Relaxed crystal structures

Ca3Ag4Au3 (I4/mmm), relaxed in r2SCAN:
{"group": "I4/mmm", "cell": {"a": 4.019, "c": 29.158}, "sites": [["Ca", "2a", 0, 0, 0], ["Ca", "4e", 0, 0, 0.1362], ["Ag", "4d", 0, 0.5, 0.25], ["Ag", "4e", 0, 0, 0.3168], ["Au", "2b", 0, 0, 0.5], ["Au", "4e", 0, 0, 0.4097]]}

Ca3Ag4Au3 (Pnma), relaxed in r2SCAN:
{"group": "Pnma", "cell": {"a": 7.275, "b": 4.283, "c": 28.141}, "sites": [["Ca", "4c", 0.1299, 0.25, 0.27], ["Ca", "4c", 0.2247, 0.75, 0.3814], ["Ca", "4c", 0.7307, 0.75, 0.4272], ["Au", "4c", 0.4245, 0.75, 0.2868], ["Ag", "4c", 0.8116, 0.75, 0.3094], ["Ag", "4c", 0.5501, 0.25, 0.3443], ["Au", "4c", 0.9315, 0.25, 0.3673], ["Au", "4c", 0.4304, 0.25, 0.4382], ["Ag", "4c", 0.0493, 0.25, 0.465], ["Ag", "4c", 0.2968, 0.75, 0.4914]]}

Ca3Ag4Au3 (P21/m), relaxed in r2SCAN:
{"group": "P2_1/m", "cell": {"a": 7.237, "b": 4.311, "c": 28.194, "beta": 85.78}, "sites": [["Ag", "2e", 0.8592, 0.25, 0.0186], ["Au", "2e", 0.2418, 0.25, 0.0384], ["Ca", "2e", 0.5288, 0.75, 0.0569], ["Ca", "2e", 0.0171, 0.75, 0.0959], ["Au", "2e", 0.7193, 0.25, 0.1143], ["Ag", "2e", 0.3258, 0.25, 0.1345], ["Ag", "2e", 0.5849, 0.75, 0.1713], ["Au", "2e", 0.1914, 0.75, 0.1918], ["Ca", "2e", 0.8958, 0.25, 0.2094], ["Ca", "2e", 0.3831, 0.25, 0.2491], ["Au", "2e", 0.6747, 0.75, 0.2666], ["Ag", "2e", 0.0571, 0.75, 0.2888], ["Ag", "2e", 0.7815, 0.25, 0.3237], ["Au", "2e", 0.1576, 0.25, 0.3471], ["Ca", "2e", 0.4465, 0.75, 0.3609], ["Ca", "2e", 0.9375, 0.75, 0.4063], ["Au", "2e", 0.6371, 0.25, 0.4174], ["Ag", "2e", 0.2453, 0.25, 0.4449], ["Ag", "2e", 0.8774, 0.25, 0.4931], ["Ag", "2e", 0.4969, 0.25, 0.5288]]}

Ca3Ag4Au3 (P21/m), relaxed in r2SCAN:
{"group": "P2_1/m", "cell": {"a": 7.217, "b": 4.293, "c": 56.61, "beta": 93.54}, "sites": [["Ag", "2e", 0.6404, 0.75, 0.0094], ["Au", "2e", 0.2563, 0.75, 0.0193], ["Ca", "2e", 0.9681, 0.25, 0.0285], ["Ca", "2e", 0.4777, 0.25, 0.0479], ["Au", "2e", 0.7751, 0.75, 0.0572], ["Ag", "2e", 0.1687, 0.75, 0.0671], ["Ag", "2e", 0.908, 0.25, 0.0858], ["Au", "2e", 0.3017, 0.25, 0.0957], ["Ca", "2e", 0.5991, 0.75, 0.105], ["Ca", "2e", 0.1086, 0.75, 0.1244], ["Au", "2e", 0.8204, 0.25, 0.1337], ["Ag", "2e", 0.4364, 0.25, 0.1435], ["Ag", "2e", 0.7164, 0.75, 0.1623], ["Au", "2e", 0.3324, 0.75, 0.1722], ["Ca", "2e", 0.044, 0.25, 0.1814], ["Ca", "2e", 0.5532, 0.25, 0.2009], ["Au", "2e", 0.8506, 0.75, 0.2101], ["Ag", "2e", 0.2443, 0.75, 0.22], ["Ag", "2e", 0.9831, 0.25, 0.2387], ["Au", "2e", 0.3765, 0.25, 0.2487], ["Ca", "2e", 0.6736, 0.75, 0.2578], ["Ca", "2e", 0.1829, 0.75, 0.2774], ["Au", "2e", 0.8941, 0.25, 0.2865], ["Ag", "2e", 0.5103, 0.25, 0.2965], ["Ag", "2e", 0.7893, 0.75, 0.3151], ["Au", "2e", 0.4061, 0.75, 0.3253], ["Ca", "2e", 0.1188, 0.25, 0.3341], ["Ca", "2e", 0.6273, 0.25, 0.354], ["Au", "2e", 0.9276, 0.75, 0.3626], ["Ag", "2e", 0.3222, 0.75, 0.3737], ["Ag", "2e", 0.0656, 0.25, 0.391], ["Au", "2e", 0.4547, 0.25, 0.403], ["Ca", "2e", 0.751, 0.75, 0.41], ["Ca", "2e", 0.266, 0.75, 0.4323], ["Au", "2e", 0.9689, 0.25, 0.4377], ["Ag", "2e", 0.5929, 0.25, 0.4518], ["Ag", "2e", 0.8807, 0.75, 0.466], ["Ag", "2e", 0.2398, 0.25, 0.4754], ["Ag", "2e", 0.5129, 0.75, 0.4832], ["Ag", "2e", 0.8458, 0.25, 0.4956]]}

Ca3Ag4Au3 (Pnma), relaxed in r2SCAN:
{"group": "Pnma", "cell": {"a": 18.488, "b": 4.285, "c": 11.078}, "sites": [["Ca", "4c", 0.7647, 0.25, 0.5232], ["Ca", "4c", 0.954, 0.25, 0.3755], ["Ca", "4c", 0.0678, 0.25, 0.0914], ["Ag", "4c", 0.9143, 0.25, 0.6864], ["Ag", "4c", 0.8612, 0.25, 0.1243], ["Ag", "4c", 0.2195, 0.25, 0.2678], ["Ag", "4c", 0.3235, 0.75, 0.2036], ["Au", "4c", 0.884, 0.75, 0.5344], ["Au", "4c", 0.9587, 0.75, 0.1762], ["Au", "4c", 0.1825, 0.75, 0.1155]]}

Ca3Ag4Au3 (Pnma), relaxed in r2SCAN:
{"group": "Pnma", "cell": {"a": 7.139, "b": 4.274, "c": 28.993}, "sites": [["Ca", "4c", 0.2115, 0.75, 0.2758], ["Ca", "4c", 0.443, 0.75, 0.4014], ["Ca", "4c", 0.9448, 0.75, 0.4466], ["Au", "4c", 0.9124, 0.25, 0.2793], ["Au", "4c", 0.7411, 0.25, 0.3929], ["Au", "4c", 0.2427, 0.25, 0.4577], ["Ag", "4c", 0.5174, 0.25, 0.3131], ["Ag", "4c", 0.8229, 0.75, 0.3358], ["Ag", "4c", 0.1333, 0.25, 0.3627], ["Ag", "4c", 0.6317, 0.25, 0.4854]]}

Ca3Ag4Au3 (Pnma), relaxed in r2SCAN:
{"group": "Pnma", "cell": {"a": 7.396, "b": 4.341, "c": 27.504}, "sites": [["Ca", "4c", 0.1349, 0.25, 0.2685], ["Ca", "4c", 0.2175, 0.75, 0.382], ["Ca", "4c", 0.7334, 0.75, 0.4293], ["Au", "4c", 0.427, 0.75, 0.2887], ["Ag", "4c", 0.809, 0.75, 0.3087], ["Ag", "4c", 0.5455, 0.25, 0.3481], ["Au", "4c", 0.9258, 0.25, 0.365], ["Ag", "4c", 0.4334, 0.25, 0.4447], ["Ag", "4c", 0.052, 0.25, 0.4617], ["Au", "4c", 0.276, 0.75, 0.4909]]}

Ca3Ag4Au3 (P21/m), relaxed in r2SCAN:
{"group": "P2_1/m", "cell": {"a": 35.562, "b": 4.285, "c": 8.621, "beta": 91.13}, "sites": [["Ag", "2e", 0.1663, 0.25, 0.0366], ["Ag", "2e", 0.3702, 0.25, 0.0521], ["Ag", "2e", 0.5748, 0.25, 0.0672], ["Ag", "2e", 0.7794, 0.25, 0.0825], ["Ag", "2e", 0.9714, 0.25, 0.0945], ["Au", "2e", 0.0489, 0.25, 0.0914], ["Au", "2e", 0.2451, 0.25, 0.1072], ["Au", "2e", 0.4496, 0.25, 0.1218], ["Au", "2e", 0.6541, 0.25, 0.1369], ["Au", "2e", 0.858, 0.25, 0.1612], ["Ca", "2e", 0.1036, 0.75, 0.1548], ["Ca", "2e", 0.3049, 0.75, 0.1725], ["Ca", "2e", 0.5094, 0.75, 0.1873], ["Ca", "2e", 0.7139, 0.75, 0.202], ["Ca", "2e", 0.9174, 0.75, 0.2285], ["Ag", "2e", 0.012, 0.75, 0.255], ["Ca", "2e", 0.2027, 0.75, 0.2923], ["Ca", "2e", 0.4072, 0.75, 0.3065], ["Ca", "2e", 0.6118, 0.75, 0.3215], ["Ca", "2e", 0.8162, 0.75, 0.3411], ["Au", "2e", 0.1414, 0.25, 0.3529], ["Au", "2e", 0.3474, 0.25, 0.3634], ["Au", "2e", 0.5519, 0.25, 0.3781], ["Au", "2e", 0.7564, 0.25, 0.3937], ["Ag", "2e", 0.9748, 0.25, 0.4209], ["Ag", "2e", 0.0598, 0.25, 0.4139], ["Ag", "2e", 0.2683, 0.25, 0.4219], ["Ag", "2e", 0.4726, 0.25, 0.4366], ["Ag", "2e", 0.6772, 0.25, 0.4515], ["Ag", "2e", 0.8889, 0.25, 0.4708]]}

Ca3Ag4Au3 (P21/m), relaxed in r2SCAN:
{"group": "P2_1/m", "cell": {"a": 9.824, "b": 4.617, "c": 10.184, "beta": 111.25}, "sites": [["Ca", "2e", 0.054, 0.25, 0.2582], ["Ca", "2e", 0.406, 0.25, 0.6012], ["Ca", "2e", 0.7263, 0.25, 0.9249], ["Ag", "2e", 0.0398, 0.25, 0.5839], ["Ag", "2e", 0.2783, 0.25, 0.8449], ["Ag", "2e", 0.5225, 0.25, 0.1007], ["Ag", "2e", 0.7787, 0.25, 0.3412], ["Au", "2e", 0.0544, 0.25, 0.9541], ["Au", "2e", 0.3747, 0.25, 0.29], ["Au", "2e", 0.734, 0.25, 0.608]]}
